Relaxed structures from a DFT study of these cases:
- bis(ethylbenzene)molybdenum adsorbed on a full inhibitor layer of acetic acid (bound by AcOH → C2H3O2* + ½ H2; 5.6 per nm²) on bare TiN(100)
- the reaction [C2H3O2]* + Mo(PhEt)2 → [C2H3O2]Mo(PhEt)* + PhEt (Mo(PhEt)2 = bis(ethylbenzene)molybdenum) at a full inhibitor layer of acetic acid (bound by AcOH → C2H3O2* + ½ H2; 5.6 per nm²) on bare TiN(100)
- the reaction Mo(PhEt)2 → Mo(PhEt)* + PhEt* (Mo(PhEt)2 = bis(ethylbenzene)molybdenum) at a full inhibitor layer of acetic acid (bound by AcOH → C2H3O2* + ½ H2; 5.6 per nm²) on bare TiN(100)
- bis(ethylbenzene)molybdenum adsorbed on a full inhibitor layer of acetic acid (bound by AcOH → C2H3O2* + ½ H2; 5.6 per nm²), less one molecule per cell, on bare TiN(100)
- the reaction Mo(PhEt)2 → Mo(PhEt)* + PhEt* (Mo(PhEt)2 = bis(ethylbenzene)molybdenum) at a full inhibitor layer of acetic acid (bound by AcOH → C2H3O2* + ½ H2; 5.6 per nm²), less one molecule per cell, on bare TiN(100)
- the reaction [C2H3O2]* + Mo(PhEt)2 → [C2H3O2]Mo(PhEt)* + PhEt (Mo(PhEt)2 = bis(ethylbenzene)molybdenum) at a full inhibitor layer of acetic acid (bound by AcOH → C2H3O2* + ½ H2; 5.6 per nm²), less one molecule per cell, on bare TiN(100)

They can include metastable forms and reference structures, such as a clean host or a free molecule. Learned potentials proposed many of the starting structures, and made any amorphous part.

A slab (C36H50MoN80O20Ti80), relaxed in r2SCAN+rVV10 with the first 80 atoms held:
267
Lattice="13.3585 0 0 0 13.3585 0 0 0 30" pbc="T T F"
N 0 0 6
N 6.679 0 6
Ti 4.676 0.668 6
Ti 11.355 0.668 6
N 2.672 1.336 6
N 9.351 1.336 6
Ti 0.668 2.004 6
Ti 7.347 2.004 6
N 5.343 2.672 6
N 12.023 2.672 6
Ti 3.34 3.34 6
Ti 10.019 3.34 6
N 1.336 4.008 6
N 8.015 4.008 6
Ti 6.011 4.676 6
Ti 12.691 4.676 6
N 4.008 5.343 6
N 10.687 5.343 6
Ti 2.004 6.011 6
Ti 8.683 6.011 6
N 0 6.679 6
N 6.679 6.679 6
Ti 4.676 7.347 6
Ti 11.355 7.347 6
N 2.672 8.015 6
N 9.351 8.015 6
Ti 0.668 8.683 6
Ti 7.347 8.683 6
N 5.343 9.351 6
N 12.023 9.351 6
Ti 3.34 10.019 6
Ti 10.019 10.019 6
N 1.336 10.687 6
N 8.015 10.687 6
Ti 6.011 11.355 6
Ti 12.691 11.355 6
N 4.008 12.023 6
N 10.687 12.023 6
Ti 2.004 12.691 6
Ti 8.683 12.691 6
Ti 0 0 8.112
Ti 6.679 0 8.112
N 4.676 0.668 8.112
N 11.355 0.668 8.112
Ti 2.672 1.336 8.112
Ti 9.351 1.336 8.112
N 0.668 2.004 8.112
N 7.347 2.004 8.112
Ti 5.343 2.672 8.112
Ti 12.023 2.672 8.112
N 3.34 3.34 8.112
N 10.019 3.34 8.112
Ti 1.336 4.008 8.112
Ti 8.015 4.008 8.112
N 6.011 4.676 8.112
N 12.691 4.676 8.112
Ti 4.008 5.343 8.112
Ti 10.687 5.343 8.112
N 2.004 6.011 8.112
N 8.683 6.011 8.112
Ti 0 6.679 8.112
Ti 6.679 6.679 8.112
N 4.676 7.347 8.112
N 11.355 7.347 8.112
Ti 2.672 8.015 8.112
Ti 9.351 8.015 8.112
N 0.668 8.683 8.112
N 7.347 8.683 8.112
Ti 5.343 9.351 8.112
Ti 12.023 9.351 8.112
N 3.34 10.019 8.112
N 10.019 10.019 8.112
Ti 1.336 10.687 8.112
Ti 8.015 10.687 8.112
N 6.011 11.355 8.112
N 12.691 11.355 8.112
Ti 4.008 12.023 8.112
Ti 10.687 12.023 8.112
N 2.004 12.691 8.112
N 8.683 12.691 8.112
N 0.003 -0.001 10.248
Ti 4.682 0.663 10.244
Ti 11.347 0.658 10.227
Ti 0.662 2.004 10.213
Ti 7.36 1.988 10.234
N 12.021 2.671 10.243
Ti 3.343 3.339 10.218
Ti 10.019 3.337 10.223
N 1.335 4.009 10.246
N 8.017 4 10.249
Ti 6.014 4.672 10.206
Ti 12.69 4.681 10.225
N 4.005 5.347 10.237
Ti 1.998 6.015 10.215
Ti 8.679 6.008 10.223
Ti 11.359 7.345 10.218
Ti 4.665 7.358 10.221
Ti 0.671 8.691 10.221
Ti 7.343 8.679 10.233
N 12.02 9.351 10.244
Ti 3.345 10.032 10.239
Ti 10.009 10.013 10.223
Ti 6.011 11.362 10.229
Ti 12.69 11.356 10.218
Ti 2.02 12.697 10.226
N 6.684 -0.001 10.275
N 2.675 1.342 10.257
N 9.356 1.329 10.273
N 5.35 2.667 10.256
N 10.686 5.343 10.251
N 0.001 6.683 10.254
N 6.672 6.678 10.256
N 2.668 8.025 10.257
N 9.348 8.007 10.257
N 5.342 9.354 10.262
N 1.34 10.694 10.258
N 8.012 10.685 10.263
N 4.011 12.026 10.273
N 10.681 12.016 10.264
Ti 8.68 12.687 10.26
N 6.01 4.675 12.232
N 12.691 11.353 12.247
Ti 13.348 0.001 12.343
N 11.372 0.635 12.3
N 4.663 0.704 12.323
N 0.644 1.998 12.268
N 7.37 1.982 12.303
Ti 12.033 2.681 12.34
N 3.364 3.356 12.293
N 10.014 3.364 12.288
Ti 1.331 4.017 12.348
Ti 8.025 4.001 12.349
N 12.693 4.684 12.343
Ti 3.989 5.335 12.322
N 2.008 5.996 12.281
N 8.65 5.993 12.296
N 4.651 7.374 12.282
N 11.375 7.355 12.281
N 7.352 8.635 12.291
N 0.656 8.718 12.283
Ti 12.025 9.344 12.338
N 9.992 9.989 12.285
N 6.018 11.353 12.255
N 2.033 12.713 12.283
Ti 6.688 0.005 12.417
Ti 9.385 1.326 12.401
Ti 2.674 1.37 12.364
Ti 5.365 2.689 12.358
Ti 10.69 5.346 12.359
Ti 0.009 6.677 12.368
Ti 6.647 6.655 12.359
Ti 2.659 8.031 12.367
Ti 9.34 7.982 12.365
Ti 5.337 9.355 12.374
N 3.34 10.03 12.377
Ti 1.338 10.712 12.369
Ti 8.011 10.678 12.375
Ti 10.685 11.987 12.38
N 8.688 12.68 12.419
Ti 4.015 12.021 12.454
O 11.815 2.569 14.338
O 4.181 5.521 14.325
O 11.881 9.577 14.344
O 0.16 13.093 14.346
O 9.788 1.611 14.438
O 2.402 1.707 14.388
O 5.69 2.967 14.394
O 1.44 3.735 14.358
O 7.733 3.899 14.374
O 10.538 5.639 14.369
O 6.194 6.505 14.418
O 0.298 6.897 14.378
O 9.524 7.646 14.406
O 2.305 7.91 14.392
O 5.723 9.406 14.404
O 7.756 10.352 14.388
O 1.165 11.082 14.402
O 10.876 11.584 14.426
O 4.304 12.138 14.401
O 6.288 13.336 14.434
C 1.842 2.695 14.946
C 5.083 6.171 14.924
C 6.864 9.618 14.91
C 0.697 12.118 14.949
C 10.796 2.164 14.966
C 6.672 3.532 14.953
C 10.065 6.648 14.965
C 1.265 7.468 14.959
C 11.372 10.555 14.965
C 5.103 12.994 14.992
H 9.329 12.922 15.591
H 4.622 1.621 15.728
H 7.139 7.821 15.91
C 4.498 0.574 15.996
H 3.455 0.309 16.121
H 4.207 7.55 16.205
C 7.193 8.878 16.173
C 4.734 6.598 16.319
H 8.269 1.669 16.382
C 1.599 2.617 16.427
C 6.58 3.838 16.425
C 1.154 7.623 16.449
C 0.787 12.244 16.44
C 10.815 2.39 16.452
C 10.207 6.654 16.46
H 8.193 9.103 16.52
C 11.386 10.436 16.463
Mo 6.575 12.714 16.523
C 8.743 12.922 16.5
H 0.784 1.906 16.587
H 6.837 4.886 16.572
H 11.753 2.859 16.738
H 9.985 3.047 16.719
H 11.236 6.947 16.687
H 0.165 8.016 16.689
H 10.703 9.631 16.743
H 8.806 10.794 16.679
H 1.581 12.961 16.655
H 1.304 3.588 16.816
H 5.586 3.629 16.816
H 4.046 5.882 16.764
H 1.927 8.282 16.839
H 12.382 10.132 16.783
H 13.22 12.656 16.838
C 8.114 0.765 16.946
H 2.481 2.243 16.947
H 10.058 5.649 16.851
H 1.236 6.636 16.911
H 9.523 7.358 16.927
H 1.035 11.298 16.912
H 4.979 0.466 17.029
H 10.669 1.45 16.984
H 7.319 3.255 16.972
H 5.604 6.749 16.951
H 6.461 9.089 16.95
H 3.576 11.409 16.962
H 11.083 11.356 16.952
C 8.429 11.694 17.125
H 4.485 9.212 17.517
C 3.533 11.065 17.991
C 7.24 0.712 18.081
C 7.51 11.638 18.223
C 4.042 9.811 18.304
H 6.717 1.606 18.404
H 7.228 10.687 18.658
C 6.946 12.832 18.74
H 2.96 6.872 18.823
H 2.546 12.819 18.756
C 2.943 11.836 18.986
H 5.311 7.682 19.228
C 3.985 9.309 19.604
H 5.257 0.185 19.843
C 3.402 6.874 19.821
C 4.502 7.933 19.92
C 6.058 12.804 19.947
H 3.794 5.875 20.024
H 5.572 11.829 20.018
C 2.864 11.345 20.283
H 2.603 7.08 20.536
C 3.383 10.093 20.589
H 4.929 7.922 20.926
H 2.407 11.944 21.063
H 7.325 0.709 21.183
C 6.85 13.086 21.226
H 7.638 12.342 21.362
H 3.326 9.719 21.607
H 6.2 13.059 22.104

A slab (C28H40MoN80O20Ti80), relaxed in r2SCAN+rVV10 with the first 80 atoms held:
249
Lattice="13.3585 0 0 0 13.3585 0 0 0 30" pbc="T T F"
N 0 0 6
N 6.679 0 6
Ti 4.676 0.668 6
Ti 11.355 0.668 6
N 2.672 1.336 6
N 9.351 1.336 6
Ti 0.668 2.004 6
Ti 7.347 2.004 6
N 5.343 2.672 6
N 12.023 2.672 6
Ti 3.34 3.34 6
Ti 10.019 3.34 6
N 1.336 4.008 6
N 8.015 4.008 6
Ti 6.011 4.676 6
Ti 12.691 4.676 6
N 4.008 5.343 6
N 10.687 5.343 6
Ti 2.004 6.011 6
Ti 8.683 6.011 6
N 0 6.679 6
N 6.679 6.679 6
Ti 4.676 7.347 6
Ti 11.355 7.347 6
N 2.672 8.015 6
N 9.351 8.015 6
Ti 0.668 8.683 6
Ti 7.347 8.683 6
N 5.343 9.351 6
N 12.023 9.351 6
Ti 3.34 10.019 6
Ti 10.019 10.019 6
N 1.336 10.687 6
N 8.015 10.687 6
Ti 6.011 11.355 6
Ti 12.691 11.355 6
N 4.008 12.023 6
N 10.687 12.023 6
Ti 2.004 12.691 6
Ti 8.683 12.691 6
Ti 0 0 8.112
Ti 6.679 0 8.112
N 4.676 0.668 8.112
N 11.355 0.668 8.112
Ti 2.672 1.336 8.112
Ti 9.351 1.336 8.112
N 0.668 2.004 8.112
N 7.347 2.004 8.112
Ti 5.343 2.672 8.112
Ti 12.023 2.672 8.112
N 3.34 3.34 8.112
N 10.019 3.34 8.112
Ti 1.336 4.008 8.112
Ti 8.015 4.008 8.112
N 6.011 4.676 8.112
N 12.691 4.676 8.112
Ti 4.008 5.343 8.112
Ti 10.687 5.343 8.112
N 2.004 6.011 8.112
N 8.683 6.011 8.112
Ti 0 6.679 8.112
Ti 6.679 6.679 8.112
N 4.676 7.347 8.112
N 11.355 7.347 8.112
Ti 2.672 8.015 8.112
Ti 9.351 8.015 8.112
N 0.668 8.683 8.112
N 7.347 8.683 8.112
Ti 5.343 9.351 8.112
Ti 12.023 9.351 8.112
N 3.34 10.019 8.112
N 10.019 10.019 8.112
Ti 1.336 10.687 8.112
Ti 8.015 10.687 8.112
N 6.011 11.355 8.112
N 12.691 11.355 8.112
Ti 4.008 12.023 8.112
Ti 10.687 12.023 8.112
N 2.004 12.691 8.112
N 8.683 12.691 8.112
Ti 4.681 0.665 10.241
Ti 11.349 0.658 10.231
Ti 0.661 2.002 10.217
Ti 7.361 1.99 10.232
N 12.021 2.67 10.246
Ti 3.342 3.34 10.218
Ti 10.019 3.337 10.226
N 1.334 4.008 10.247
N 8.017 4.001 10.25
Ti 6.014 4.673 10.207
Ti 12.69 4.68 10.227
N 4.005 5.346 10.238
Ti 1.997 6.014 10.215
Ti 8.679 6.008 10.224
Ti 11.358 7.345 10.219
Ti 4.665 7.356 10.219
Ti 0.669 8.69 10.22
Ti 7.344 8.679 10.232
N 12.019 9.351 10.245
Ti 3.344 10.03 10.234
Ti 10.008 10.013 10.225
Ti 6.014 11.362 10.224
Ti 12.689 11.358 10.22
Ti 2.017 12.697 10.225
N 6.684 0 10.271
N 2.674 1.342 10.256
N 9.357 1.33 10.274
N 5.35 2.668 10.255
N 10.686 5.343 10.253
N 0 6.682 10.254
N 6.672 6.679 10.256
N 2.667 8.023 10.255
N 9.348 8.008 10.256
N 5.342 9.354 10.256
N 1.339 10.693 10.256
N 8.013 10.685 10.264
N 4.011 12.026 10.269
N 10.682 12.016 10.265
Ti 8.682 12.688 10.259
N 0.003 13.357 10.255
N 6.009 4.676 12.234
N 6.021 11.353 12.246
N 11.373 0.633 12.307
N 4.663 0.704 12.316
N 0.644 1.995 12.274
N 7.37 1.983 12.301
Ti 12.033 2.677 12.344
N 3.364 3.357 12.293
N 10.013 3.364 12.291
Ti 8.023 4 12.35
N 12.692 4.683 12.344
Ti 3.991 5.336 12.326
N 2.008 5.995 12.281
N 8.649 5.993 12.296
N 4.65 7.374 12.277
N 11.374 7.355 12.284
N 7.351 8.638 12.292
N 0.655 8.716 12.282
Ti 12.024 9.346 12.341
N 9.99 9.99 12.287
N 12.692 11.353 12.252
N 2.034 12.711 12.283
Ti 6.693 0.007 12.405
Ti 9.384 1.327 12.403
Ti 2.675 1.37 12.363
Ti 5.363 2.688 12.357
Ti 1.331 4.017 12.35
Ti 10.689 5.348 12.363
Ti 0.007 6.678 12.367
Ti 6.648 6.657 12.361
Ti 2.658 8.029 12.365
Ti 9.339 7.985 12.365
Ti 5.334 9.355 12.364
N 3.34 10.028 12.368
Ti 1.341 10.706 12.364
Ti 8.007 10.677 12.379
Ti 4.016 12.02 12.438
Ti 10.682 11.991 12.381
N 8.688 12.681 12.418
Ti 13.352 13.351 12.36
O 11.802 2.573 14.343
O 4.182 5.538 14.331
O 11.882 9.593 14.348
O 9.772 1.619 14.445
O 2.413 1.705 14.388
O 5.681 2.964 14.392
O 1.443 3.729 14.36
O 7.721 3.904 14.375
O 10.528 5.649 14.376
O 6.192 6.525 14.421
O 0.297 6.891 14.376
O 9.511 7.656 14.403
O 2.304 7.904 14.388
O 5.693 9.414 14.379
O 7.726 10.363 14.406
O 1.205 11.055 14.393
O 10.871 11.599 14.425
O 4.331 12.129 14.377
O 0.202 13.067 14.381
O 6.301 13.354 14.419
C 1.843 2.687 14.947
C 5.076 6.203 14.926
C 6.816 9.641 14.916
C 10.77 2.196 14.968
C 6.655 3.543 14.95
C 10.052 6.66 14.966
C 1.268 7.456 14.956
C 11.38 10.577 14.965
C 0.773 12.096 14.961
C 5.118 12.99 14.967
H 9.396 12.947 15.734
H 4.665 1.589 15.804
H 7.117 7.869 15.939
C 4.502 0.532 15.996
H 3.45 0.289 16.061
H 4.341 7.681 16.2
C 7.088 8.926 16.206
C 4.724 6.663 16.312
C 10.758 2.493 16.441
C 1.571 2.594 16.421
C 6.546 3.868 16.416
C 1.161 7.598 16.448
C 0.953 12.211 16.449
H 8.267 1.682 16.475
H 0.707 1.936 16.545
C 10.183 6.677 16.463
C 11.422 10.48 16.465
Mo 6.581 12.711 16.502
H 6.89 4.89 16.57
H 8.036 9.207 16.642
C 8.755 12.936 16.605
H 1.697 12.984 16.641
H 11.68 2.996 16.72
H 9.909 3.143 16.658
H 3.934 6.036 16.72
H 11.217 6.946 16.696
H 0.197 8.051 16.685
H 1.33 3.573 16.827
H 5.526 3.747 16.774
H 1.972 8.202 16.846
H 10.756 9.67 16.771
H 12.428 10.195 16.771
H 8.83 10.809 16.784
H 10.005 5.681 16.864
H 1.176 6.604 16.901
H 9.512 7.404 16.914
H 6.272 9.083 16.91
H 1.297 11.272 16.876
H 11.116 11.404 16.945
H 0.024 12.539 16.914
H 4.926 0.329 17.043
C 8.087 0.77 17.018
H 10.626 1.577 17.017
H 2.414 2.15 16.951
H 7.208 3.221 16.989
H 5.583 6.69 16.977
C 8.412 11.704 17.205
C 7.15 0.707 18.1
C 7.42 11.63 18.239
H 6.597 1.595 18.386
H 7.132 10.674 18.658
C 6.806 12.818 18.717
H 5.049 0.204 19.677
H 5.251 11.821 19.78
C 5.792 12.771 19.824
C 6.444 12.935 21.198
H 6.976 0.527 21.263
H 7.168 12.138 21.377
H 5.699 12.906 21.995

A slab (C34H47MoN80O18Ti80), relaxed in r2SCAN+rVV10 with the first 80 atoms held:
260
Lattice="13.3585 0 0 0 13.3585 0 0 0 30" pbc="T T F"
N 0 0 6
N 6.679 0 6
Ti 4.676 0.668 6
Ti 11.355 0.668 6
N 2.672 1.336 6
N 9.351 1.336 6
Ti 0.668 2.004 6
Ti 7.347 2.004 6
N 5.343 2.672 6
N 12.023 2.672 6
Ti 3.34 3.34 6
Ti 10.019 3.34 6
N 1.336 4.008 6
N 8.015 4.008 6
Ti 6.011 4.676 6
Ti 12.691 4.676 6
N 4.008 5.343 6
N 10.687 5.343 6
Ti 2.004 6.011 6
Ti 8.683 6.011 6
N 0 6.679 6
N 6.679 6.679 6
Ti 4.676 7.347 6
Ti 11.355 7.347 6
N 2.672 8.015 6
N 9.351 8.015 6
Ti 0.668 8.683 6
Ti 7.347 8.683 6
N 5.343 9.351 6
N 12.023 9.351 6
Ti 3.34 10.019 6
Ti 10.019 10.019 6
N 1.336 10.687 6
N 8.015 10.687 6
Ti 6.011 11.355 6
Ti 12.691 11.355 6
N 4.008 12.023 6
N 10.687 12.023 6
Ti 2.004 12.691 6
Ti 8.683 12.691 6
Ti 0 0 8.112
Ti 6.679 0 8.112
N 4.676 0.668 8.112
N 11.355 0.668 8.112
Ti 2.672 1.336 8.112
Ti 9.351 1.336 8.112
N 0.668 2.004 8.112
N 7.347 2.004 8.112
Ti 5.343 2.672 8.112
Ti 12.023 2.672 8.112
N 3.34 3.34 8.112
N 10.019 3.34 8.112
Ti 1.336 4.008 8.112
Ti 8.015 4.008 8.112
N 6.011 4.676 8.112
N 12.691 4.676 8.112
Ti 4.008 5.343 8.112
Ti 10.687 5.343 8.112
N 2.004 6.011 8.112
N 8.683 6.011 8.112
Ti 0 6.679 8.112
Ti 6.679 6.679 8.112
N 4.676 7.347 8.112
N 11.355 7.347 8.112
Ti 2.672 8.015 8.112
Ti 9.351 8.015 8.112
N 0.668 8.683 8.112
N 7.347 8.683 8.112
Ti 5.343 9.351 8.112
Ti 12.023 9.351 8.112
N 3.34 10.019 8.112
N 10.019 10.019 8.112
Ti 1.336 10.687 8.112
Ti 8.015 10.687 8.112
N 6.011 11.355 8.112
N 12.691 11.355 8.112
Ti 4.008 12.023 8.112
Ti 10.687 12.023 8.112
N 2.004 12.691 8.112
N 8.683 12.691 8.112
Ti 11.365 0.643 10.238
Ti 4.671 0.671 10.221
N 9.355 1.331 10.242
Ti 0.677 2.002 10.225
Ti 7.341 1.997 10.217
N 5.344 2.673 10.246
N 12.021 2.671 10.246
Ti 3.344 3.349 10.22
Ti 10.011 3.359 10.237
Ti 6.023 4.675 10.213
Ti 12.696 4.691 10.245
Ti 2 6.014 10.225
Ti 8.684 6.001 10.228
Ti 11.357 7.335 10.23
Ti 4.668 7.357 10.221
Ti 0.665 8.685 10.226
Ti 7.348 8.678 10.224
Ti 3.341 10.025 10.23
Ti 10.017 10.017 10.223
Ti 6.011 11.354 10.215
Ti 12.691 11.36 10.22
Ti 2 12.702 10.225
Ti 8.676 12.671 10.234
N 0.002 0.002 10.262
N 2.674 1.344 10.257
N 1.335 4.009 10.258
N 8.016 4 10.257
N 4.011 5.349 10.251
N 10.689 5.343 10.267
N 0.002 6.683 10.262
N 6.678 6.679 10.252
N 2.668 8.021 10.257
N 9.352 8.008 10.255
N 12.02 9.349 10.255
N 5.343 9.353 10.255
N 1.338 10.691 10.25
N 8.013 10.679 10.252
N 4.005 12.026 10.251
N 10.684 12.016 10.256
N 6.678 13.356 10.255
Ti 9.354 1.315 12.233
Ti 12.016 2.67 12.235
N 6.016 4.675 12.247
N 6.007 11.355 12.245
N 4.665 0.703 12.279
N 0.645 1.996 12.309
N 7.363 1.969 12.291
Ti 5.362 2.675 12.346
N 3.374 3.362 12.276
Ti 4.018 5.351 12.349
N 2.018 5.996 12.286
N 8.655 5.988 12.3
N 4.662 7.379 12.284
N 11.379 7.358 12.298
N 7.355 8.648 12.287
N 0.656 8.717 12.292
N 9.99 9.995 12.286
N 12.69 11.358 12.25
N 2.029 12.717 12.291
N 11.354 0.667 12.389
Ti 2.672 1.363 12.371
N 10.019 3.324 12.382
Ti 1.337 4.01 12.37
Ti 8.018 3.986 12.372
N 12.693 4.669 12.388
Ti 10.685 5.345 12.39
Ti 0.01 6.682 12.382
Ti 6.675 6.666 12.355
Ti 2.665 8.034 12.368
Ti 9.345 7.999 12.361
Ti 5.343 9.359 12.364
Ti 12.021 9.355 12.358
N 3.342 10.029 12.356
Ti 1.34 10.7 12.352
Ti 8.014 10.676 12.36
Ti 4 12.036 12.354
Ti 10.688 12.013 12.37
N 8.678 12.684 12.371
Ti 6.666 13.348 12.365
Ti 0.001 13.354 12.385
O 2.643 1.756 14.409
O 5.649 2.845 14.382
O 1.641 3.766 14.362
O 7.685 3.801 14.415
O 4.311 5.586 14.375
O 10.49 5.692 14.423
O 6.327 6.577 14.393
O 0.323 6.893 14.4
O 9.464 7.696 14.381
O 2.336 7.896 14.385
O 5.696 9.507 14.392
O 11.829 9.636 14.387
O 7.724 10.477 14.379
O 1.223 11.001 14.362
O 10.821 11.643 14.385
O 4.238 12.25 14.379
O 0.232 13.018 14.428
O 6.257 13.228 14.371
C 2.345 2.874 14.923
C 5.242 6.229 14.942
C 5.208 12.824 14.949
C 6.639 3.359 14.977
C 9.94 6.686 14.978
C 1.309 7.445 14.968
C 6.735 9.944 14.961
C 11.235 10.595 14.956
C 0.8 12.023 14.967
H 8.816 12.975 15.037
H 9.987 1.876 15.207
H 12.71 2.938 15.409
H 10.943 0.572 15.903
C 8.817 0.209 15.95
H 7.882 0.765 15.986
C 10.018 1.145 16.026
H 3.8 3.845 15.998
C 2.93 3.236 16.249
H 12.545 5.264 16.259
H 4.484 7.609 16.307
C 13.002 3.159 16.429
C 5.01 6.652 16.363
C 10.962 10.472 16.428
C 5.105 13.072 16.426
C 6.577 3.442 16.478
H 9.367 3.775 16.503
C 9.793 6.663 16.472
C 1.268 7.554 16.465
C 6.827 9.804 16.454
H 9.955 10.057 16.524
C 1.007 12.055 16.456
H 4.859 0.771 16.557
H 8.768 6.344 16.688
H 7.36 8.871 16.658
H 1.727 12.846 16.679
H 3.245 2.358 16.806
H 5.556 3.347 16.833
H 2.241 3.844 16.829
H 7.022 4.374 16.823
H 0.241 7.691 16.801
H 1.903 8.37 16.803
H 1.397 11.102 16.808
H 8.826 12.867 16.792
H 0.181 1.117 16.865
H 7.169 2.629 16.903
C 12.896 4.481 16.921
H 4.372 5.942 16.887
H 10.482 5.957 16.93
H 1.639 6.616 16.886
H 5.95 6.802 16.891
H 9.924 7.664 16.879
H 5.837 9.747 16.903
H 11.672 9.797 16.903
H 7.404 10.625 16.877
H 10.966 11.452 16.902
H 4.32 12.463 16.869
H 6.062 12.893 16.913
H 0.073 12.299 16.965
C 10.032 1.891 17.33
C 0.123 2.121 17.264
C 9.631 3.252 17.417
Mo 11.705 3.066 18.262
C 13.258 4.753 18.264
H 2.813 0.819 18.378
H 10.747 0.191 18.469
C 10.421 1.225 18.526
C 0.482 2.378 18.618
C 9.627 3.928 18.665
H 9.333 4.969 18.714
H 13.166 5.759 18.656
C 0.371 3.71 19.103
H 0.515 0.34 19.231
C 2.524 1.108 19.39
C 1.008 1.279 19.498
H 3.041 2.041 19.627
C 10.445 1.903 19.769
C 10.048 3.261 19.84
H 2.883 0.337 20.073
H 0.634 3.923 20.134
H 0.735 1.495 20.534
H 10.787 1.388 20.66
H 10.072 3.788 20.786
